Relaxed structures from a DFT study of cyclo[CH2CH2CH2CHCHCH] adsorbed on Mo(111)

They can include metastable forms and reference structures, such as a clean host or a free molecule. Learned potentials proposed many of the starting structures, and made any amorphous part.

A slab (C6H9Mo84), relaxed in rev-vdW-DF2 with the first 42 atoms held:
99
Lattice="11.7814 0 0 -5.8907 10.203 0 0 0 27.5" pbc="T T F"
Mo 9.257 0.486 6
Mo 1.683 1.943 6
Mo 5.891 3.401 6
Mo -1.683 4.859 6
Mo 2.525 6.316 6
Mo 6.732 7.774 6
Mo -0.841 9.231 6
Mo 6.732 0.972 6.909
Mo -0.841 2.429 6.909
Mo 3.366 3.887 6.909
Mo 7.574 5.344 6.909
Mo 0 6.802 6.909
Mo 4.208 8.26 6.909
Mo -3.366 9.717 6.909
Mo 0 0 7.818
Mo 4.208 1.458 7.818
Mo 8.415 2.915 7.818
Mo 0.842 4.373 7.818
Mo 5.049 5.83 7.818
Mo -2.525 7.288 7.818
Mo 1.683 8.745 7.818
Mo 9.257 0.486 8.727
Mo 1.683 1.943 8.727
Mo 5.891 3.401 8.727
Mo -1.683 4.859 8.727
Mo 2.525 6.316 8.727
Mo 6.732 7.774 8.727
Mo -0.841 9.231 8.727
Mo 6.732 0.972 9.636
Mo -0.841 2.429 9.636
Mo 3.366 3.887 9.636
Mo 7.574 5.344 9.636
Mo 0 6.802 9.636
Mo 4.208 8.26 9.636
Mo -3.366 9.717 9.636
Mo 0 0 10.545
Mo 4.208 1.458 10.545
Mo 8.415 2.915 10.545
Mo 0.842 4.373 10.545
Mo 5.049 5.83 10.545
Mo -2.525 7.288 10.545
Mo 1.683 8.745 10.545
Mo 9.261 0.486 11.469
Mo 1.679 1.942 11.466
Mo 5.892 3.405 11.463
Mo -1.682 4.852 11.475
Mo 2.524 6.317 11.466
Mo 6.732 7.776 11.46
Mo -0.845 9.233 11.465
Mo 6.736 0.971 12.388
Mo -0.847 2.433 12.392
Mo 3.356 3.886 12.384
Mo 7.578 5.334 12.392
Mo -0.003 6.793 12.397
Mo 4.213 8.259 12.386
Mo -3.372 9.713 12.387
Mo -0.013 0.024 13.318
Mo 4.21 1.458 13.292
Mo 8.446 2.906 13.301
Mo 0.815 4.345 13.298
Mo 5.045 5.83 13.288
Mo -2.53 7.29 13.294
Mo 1.673 8.741 13.292
Mo 9.254 0.481 14.233
Mo 1.676 1.935 14.227
Mo 5.893 3.407 14.248
Mo 6.728 7.764 14.246
Mo -1.692 4.867 14.254
Mo 2.517 6.318 14.252
Mo -0.852 9.236 14.264
Mo 6.74 0.978 15.013
Mo 3.347 3.882 15.004
Mo 7.569 5.342 15.026
Mo -0.013 6.799 15.029
Mo 4.215 8.264 15.023
Mo -3.387 9.723 15.025
Mo -0.838 2.4 15.207
Mo 4.219 1.466 15.735
Mo 5.034 5.833 15.738
Mo -2.554 7.303 15.74
Mo 1.67 8.727 15.735
Mo 8.354 2.903 15.829
Mo 0.884 4.399 15.826
Mo 5.933 10.07 15.819
C -0.613 1.758 17.312
C 9.744 2.053 17.437
C 0.326 2.868 17.44
H 8.816 4.103 17.5
H -0.221 5.053 17.492
H 9.133 1.155 17.598
H 1.36 2.538 17.605
H -0.269 0.76 17.729
C 9.278 3.291 18.183
C -0.075 4.133 18.179
H 8.456 3.029 18.867
H 0.735 4.442 18.858
C -1.387 3.999 18.959
H -1.73 4.989 19.299
H -1.176 3.395 19.858

A slab (C6H9Mo84), relaxed in rev-vdW-DF2 with the first 42 atoms held:
99
Lattice="11.7814 0 0 -5.8907 10.203 0 0 0 27.5" pbc="T T F"
Mo 9.257 0.486 6
Mo 1.683 1.943 6
Mo 5.891 3.401 6
Mo -1.683 4.859 6
Mo 2.525 6.316 6
Mo 6.732 7.774 6
Mo -0.841 9.231 6
Mo 6.732 0.972 6.909
Mo -0.841 2.429 6.909
Mo 3.366 3.887 6.909
Mo 7.574 5.344 6.909
Mo 0 6.802 6.909
Mo 4.208 8.26 6.909
Mo -3.366 9.717 6.909
Mo 0 0 7.818
Mo 4.208 1.458 7.818
Mo 8.415 2.915 7.818
Mo 0.842 4.373 7.818
Mo 5.049 5.83 7.818
Mo -2.525 7.288 7.818
Mo 1.683 8.745 7.818
Mo 9.257 0.486 8.727
Mo 1.683 1.943 8.727
Mo 5.891 3.401 8.727
Mo -1.683 4.859 8.727
Mo 2.525 6.316 8.727
Mo 6.732 7.774 8.727
Mo -0.841 9.231 8.727
Mo 6.732 0.972 9.636
Mo -0.841 2.429 9.636
Mo 3.366 3.887 9.636
Mo 7.574 5.344 9.636
Mo 0 6.802 9.636
Mo 4.208 8.26 9.636
Mo -3.366 9.717 9.636
Mo 0 0 10.545
Mo 4.208 1.458 10.545
Mo 8.415 2.915 10.545
Mo 0.842 4.373 10.545
Mo 5.049 5.83 10.545
Mo -2.525 7.288 10.545
Mo 1.683 8.745 10.545
Mo 9.259 0.491 11.463
Mo 1.682 1.946 11.463
Mo 5.895 3.4 11.469
Mo -1.682 4.859 11.472
Mo 2.527 6.309 11.461
Mo 6.732 7.775 11.467
Mo -0.847 9.238 11.464
Mo 6.731 0.966 12.366
Mo -0.846 2.432 12.391
Mo 3.367 3.876 12.391
Mo 7.576 5.339 12.4
Mo 0.006 6.807 12.393
Mo 4.201 8.257 12.389
Mo -3.36 9.719 12.401
Mo 4.217 1.463 13.288
Mo 8.389 2.889 13.31
Mo 0.838 4.376 13.295
Mo 5.04 5.837 13.296
Mo -2.525 7.289 13.29
Mo 1.68 8.759 13.25
Mo 5.889 10.195 13.293
Mo 9.244 0.465 14.226
Mo -0.817 9.238 14.241
Mo 1.671 1.942 14.26
Mo 5.872 3.395 14.251
Mo -1.698 4.852 14.29
Mo 2.513 6.338 14.268
Mo 6.727 7.77 14.273
Mo -0.852 2.411 15.014
Mo 3.363 3.867 15.021
Mo 7.558 5.334 15.027
Mo 0.027 6.827 15.029
Mo 4.174 8.269 15.03
Mo -3.354 9.727 15.018
Mo 6.687 0.907 15.135
Mo 0.83 4.372 15.736
Mo 5.04 5.841 15.738
Mo -2.533 7.282 15.732
Mo 5.891 10.199 15.739
Mo 4.213 1.5 15.826
Mo 8.467 2.969 15.754
Mo 1.703 8.708 15.9
C 7.191 0.428 17.422
C 5.871 1.109 17.411
H -1.145 8.574 17.394
H 8.067 1.097 17.522
H 3.695 0.485 17.586
H 5.965 2.156 17.744
C 1.482 9.303 17.995
C 4.712 0.401 18.12
C -1.004 9.105 18.364
H 2.503 9.124 18.371
C 0.383 8.75 18.884
H 0.476 7.656 18.977
H 4.517 0.93 19.07
H -1.79 8.755 19.052
H 0.506 9.167 19.905

A slab (C6H9Mo84), relaxed in rev-vdW-DF2 with the first 42 atoms held:
99
Lattice="11.7814 0 0 -5.8907 10.203 0 0 0 27.5" pbc="T T F"
Mo 9.257 0.486 6
Mo 1.683 1.943 6
Mo 5.891 3.401 6
Mo -1.683 4.859 6
Mo 2.525 6.316 6
Mo 6.732 7.774 6
Mo -0.841 9.231 6
Mo 6.732 0.972 6.909
Mo -0.841 2.429 6.909
Mo 3.366 3.887 6.909
Mo 7.574 5.344 6.909
Mo 0 6.802 6.909
Mo 4.208 8.26 6.909
Mo -3.366 9.717 6.909
Mo 0 0 7.818
Mo 4.208 1.458 7.818
Mo 8.415 2.915 7.818
Mo 0.842 4.373 7.818
Mo 5.049 5.83 7.818
Mo -2.525 7.288 7.818
Mo 1.683 8.745 7.818
Mo 9.257 0.486 8.727
Mo 1.683 1.943 8.727
Mo 5.891 3.401 8.727
Mo -1.683 4.859 8.727
Mo 2.525 6.316 8.727
Mo 6.732 7.774 8.727
Mo -0.841 9.231 8.727
Mo 6.732 0.972 9.636
Mo -0.841 2.429 9.636
Mo 3.366 3.887 9.636
Mo 7.574 5.344 9.636
Mo 0 6.802 9.636
Mo 4.208 8.26 9.636
Mo -3.366 9.717 9.636
Mo 0 0 10.545
Mo 4.208 1.458 10.545
Mo 8.415 2.915 10.545
Mo 0.842 4.373 10.545
Mo 5.049 5.83 10.545
Mo -2.525 7.288 10.545
Mo 1.683 8.745 10.545
Mo 9.261 0.487 11.469
Mo 1.678 1.944 11.464
Mo 5.891 3.404 11.459
Mo -1.683 4.854 11.473
Mo 2.525 6.319 11.466
Mo 6.732 7.778 11.462
Mo -0.846 9.231 11.465
Mo 6.735 0.97 12.384
Mo -0.849 2.434 12.402
Mo 3.355 3.884 12.383
Mo 7.577 5.332 12.396
Mo -0.002 6.792 12.401
Mo 4.213 8.262 12.387
Mo -3.373 9.712 12.389
Mo -0.015 0.03 13.321
Mo 4.207 1.452 13.289
Mo 8.439 2.907 13.301
Mo 0.821 4.351 13.3
Mo 5.045 5.835 13.286
Mo -2.531 7.288 13.297
Mo 1.674 8.743 13.29
Mo 9.259 0.487 14.235
Mo 1.675 1.927 14.229
Mo 5.872 3.411 14.24
Mo -1.701 4.865 14.263
Mo 2.526 6.335 14.259
Mo 6.725 7.766 14.252
Mo -0.853 9.233 14.271
Mo 6.736 0.98 15.008
Mo 3.351 3.881 14.996
Mo 7.564 5.329 15.026
Mo -0.009 6.786 15.022
Mo 4.221 8.277 15.028
Mo -3.389 9.72 15.029
Mo -0.841 2.424 15.247
Mo 4.213 1.458 15.735
Mo 5.034 5.832 15.736
Mo -2.55 7.298 15.743
Mo 1.667 8.723 15.732
Mo 8.307 2.871 15.826
Mo 0.888 4.359 15.788
Mo 5.935 10.087 15.829
C -0.6 1.756 17.306
C 9.749 2.079 17.393
H 9.127 1.172 17.499
C 0.299 2.921 17.468
H -1.634 5.032 17.527
H 1.352 2.598 17.571
H -0.277 0.777 17.78
H 8.275 3.651 17.928
C 9.268 3.223 18.286
C -1.546 4.394 18.427
C -0.097 3.937 18.547
H 0.569 4.825 18.507
H 8.994 2.801 19.271
H -1.834 5.015 19.291
H 0.082 3.483 19.543

A slab (C6H9Mo84), relaxed in rev-vdW-DF2 with the first 42 atoms held:
99
Lattice="11.7814 0 0 -5.8907 10.203 0 0 0 27.5" pbc="T T F"
Mo 9.257 0.486 6
Mo 1.683 1.943 6
Mo 5.891 3.401 6
Mo -1.683 4.859 6
Mo 2.525 6.316 6
Mo 6.732 7.774 6
Mo -0.841 9.231 6
Mo 6.732 0.972 6.909
Mo -0.841 2.429 6.909
Mo 3.366 3.887 6.909
Mo 7.574 5.344 6.909
Mo 0 6.802 6.909
Mo 4.208 8.26 6.909
Mo -3.366 9.717 6.909
Mo 0 0 7.818
Mo 4.208 1.458 7.818
Mo 8.415 2.915 7.818
Mo 0.842 4.373 7.818
Mo 5.049 5.83 7.818
Mo -2.525 7.288 7.818
Mo 1.683 8.745 7.818
Mo 9.257 0.486 8.727
Mo 1.683 1.943 8.727
Mo 5.891 3.401 8.727
Mo -1.683 4.859 8.727
Mo 2.525 6.316 8.727
Mo 6.732 7.774 8.727
Mo -0.841 9.231 8.727
Mo 6.732 0.972 9.636
Mo -0.841 2.429 9.636
Mo 3.366 3.887 9.636
Mo 7.574 5.344 9.636
Mo 0 6.802 9.636
Mo 4.208 8.26 9.636
Mo -3.366 9.717 9.636
Mo 0 0 10.545
Mo 4.208 1.458 10.545
Mo 8.415 2.915 10.545
Mo 0.842 4.373 10.545
Mo 5.049 5.83 10.545
Mo -2.525 7.288 10.545
Mo 1.683 8.745 10.545
Mo 9.256 0.484 11.468
Mo 1.682 1.94 11.468
Mo 5.886 3.406 11.469
Mo -1.68 4.862 11.463
Mo 2.526 6.317 11.464
Mo 6.732 7.773 11.47
Mo -0.84 9.232 11.468
Mo 6.736 0.972 12.405
Mo -0.848 2.427 12.39
Mo 3.371 3.886 12.398
Mo 7.573 5.335 12.351
Mo 0.001 6.804 12.386
Mo 4.205 8.25 12.397
Mo -3.368 9.706 12.399
Mo 11.764 0.009 13.302
Mo 4.202 1.452 13.291
Mo 8.406 2.941 13.26
Mo 0.848 4.365 13.295
Mo 5.064 5.827 13.298
Mo -2.547 7.261 13.305
Mo 1.681 8.748 13.295
Mo 5.904 3.389 14.237
Mo -1.668 4.842 14.207
Mo 6.716 7.771 14.243
Mo 9.225 0.525 14.278
Mo 1.671 1.931 14.278
Mo 2.53 6.311 14.268
Mo -0.865 9.215 14.271
Mo 6.736 0.985 15.03
Mo -0.883 2.449 15.037
Mo 3.377 3.887 15.026
Mo -0.009 6.789 15.013
Mo 4.204 8.244 15.026
Mo -3.384 9.686 15.027
Mo 7.549 5.31 15.101
Mo 11.759 0.001 15.738
Mo 4.186 1.437 15.726
Mo 0.854 4.373 15.742
Mo 1.664 8.732 15.738
Mo 5.067 5.84 15.834
Mo -2.469 7.303 15.767
Mo 8.477 3.001 15.922
H 5.027 4.365 17.317
H 7.106 2.334 17.39
C 8.233 5.161 17.388
C 6.852 5.675 17.39
H -2.739 5.918 17.536
H 6.815 6.742 17.655
C 8.606 3.87 17.927
C 5.766 4.839 18.065
C 7.499 2.938 18.306
H 9.577 3.776 18.415
H 5.148 5.488 18.707
C 6.269 3.643 18.893
H 7.863 2.149 18.98
H 5.447 2.921 19.035
H 6.552 4.016 19.892

A slab (C6H9Mo84), relaxed in rev-vdW-DF2 with the first 42 atoms held:
99
Lattice="11.7814 0 0 -5.8907 10.203 0 0 0 27.5" pbc="T T F"
Mo 9.257 0.486 6
Mo 1.683 1.943 6
Mo 5.891 3.401 6
Mo -1.683 4.859 6
Mo 2.525 6.316 6
Mo 6.732 7.774 6
Mo -0.841 9.231 6
Mo 6.732 0.972 6.909
Mo -0.841 2.429 6.909
Mo 3.366 3.887 6.909
Mo 7.574 5.344 6.909
Mo 0 6.802 6.909
Mo 4.208 8.26 6.909
Mo -3.366 9.717 6.909
Mo 0 0 7.818
Mo 4.208 1.458 7.818
Mo 8.415 2.915 7.818
Mo 0.842 4.373 7.818
Mo 5.049 5.83 7.818
Mo -2.525 7.288 7.818
Mo 1.683 8.745 7.818
Mo 9.257 0.486 8.727
Mo 1.683 1.943 8.727
Mo 5.891 3.401 8.727
Mo -1.683 4.859 8.727
Mo 2.525 6.316 8.727
Mo 6.732 7.774 8.727
Mo -0.841 9.231 8.727
Mo 6.732 0.972 9.636
Mo -0.841 2.429 9.636
Mo 3.366 3.887 9.636
Mo 7.574 5.344 9.636
Mo 0 6.802 9.636
Mo 4.208 8.26 9.636
Mo -3.366 9.717 9.636
Mo 0 0 10.545
Mo 4.208 1.458 10.545
Mo 8.415 2.915 10.545
Mo 0.842 4.373 10.545
Mo 5.049 5.83 10.545
Mo -2.525 7.288 10.545
Mo 1.683 8.745 10.545
Mo 9.26 0.485 11.467
Mo 1.684 1.94 11.463
Mo 5.889 3.401 11.463
Mo -1.692 4.855 11.466
Mo 2.531 6.32 11.462
Mo 6.731 7.777 11.47
Mo -0.841 9.229 11.469
Mo 6.735 0.969 12.393
Mo -0.841 2.429 12.369
Mo 3.359 3.884 12.391
Mo 7.575 5.333 12.398
Mo -0.001 6.785 12.393
Mo 4.211 8.257 12.39
Mo -3.367 9.711 12.397
Mo -0.016 0.035 13.311
Mo 4.211 1.458 13.293
Mo 8.425 2.902 13.287
Mo 0.831 4.354 13.255
Mo 5.048 5.825 13.293
Mo -2.531 7.282 13.293
Mo 1.671 8.741 13.292
Mo 9.242 0.489 14.241
Mo 1.677 1.964 14.242
Mo -1.674 4.836 14.235
Mo 5.89 3.398 14.258
Mo 2.513 6.297 14.26
Mo 6.722 7.781 14.279
Mo -0.85 9.229 14.284
Mo 6.75 0.982 15.026
Mo 3.343 3.888 15.026
Mo 7.579 5.321 15.025
Mo 0.002 6.768 15.021
Mo 4.195 8.262 15.01
Mo -3.376 9.732 15.021
Mo -0.856 2.487 15.152
Mo 4.211 1.452 15.738
Mo 5.037 5.833 15.736
Mo -2.558 7.283 15.733
Mo 1.678 8.723 15.734
Mo 8.416 2.854 15.833
Mo 5.912 10.117 15.753
Mo 0.85 4.435 15.872
C 10.131 2.471 17.434
C -0.245 2.934 17.495
H 8.503 4.071 17.455
H 10.035 1.417 17.729
H 0.497 2.147 17.682
H -1.463 5.747 17.656
C 0.115 4.263 17.942
C 9.092 3.348 18.148
H 1.067 4.31 18.494
C -0.987 5.163 18.477
H 8.335 2.707 18.631
C -2.081 4.335 19.153
H -0.558 5.903 19.168
H -2.874 4.988 19.551
H -1.656 3.764 19.997
